Relaxed crystal structures

Sc3FeGe3 (C2/m), relaxed in r2SCAN:
{"group": "C2/m", "cell": {"a": 10.117, "b": 4.031, "c": 13.139, "beta": 110.29}, "sites": [["Sc", "4i", 0.0267, 0, 0.3793], ["Sc", "4i", 0.0974, 0, 0.9207], ["Sc", "4i", 0.2425, 0, 0.2263], ["Fe", "4i", 0.2602, 0, 0.5926], ["Ge", "4i", 0.3641, 0, 0.4509], ["Ge", "4i", 0.3717, 0, 0.9254], ["Ge", "4i", 0.4631, 0, 0.7627]]}
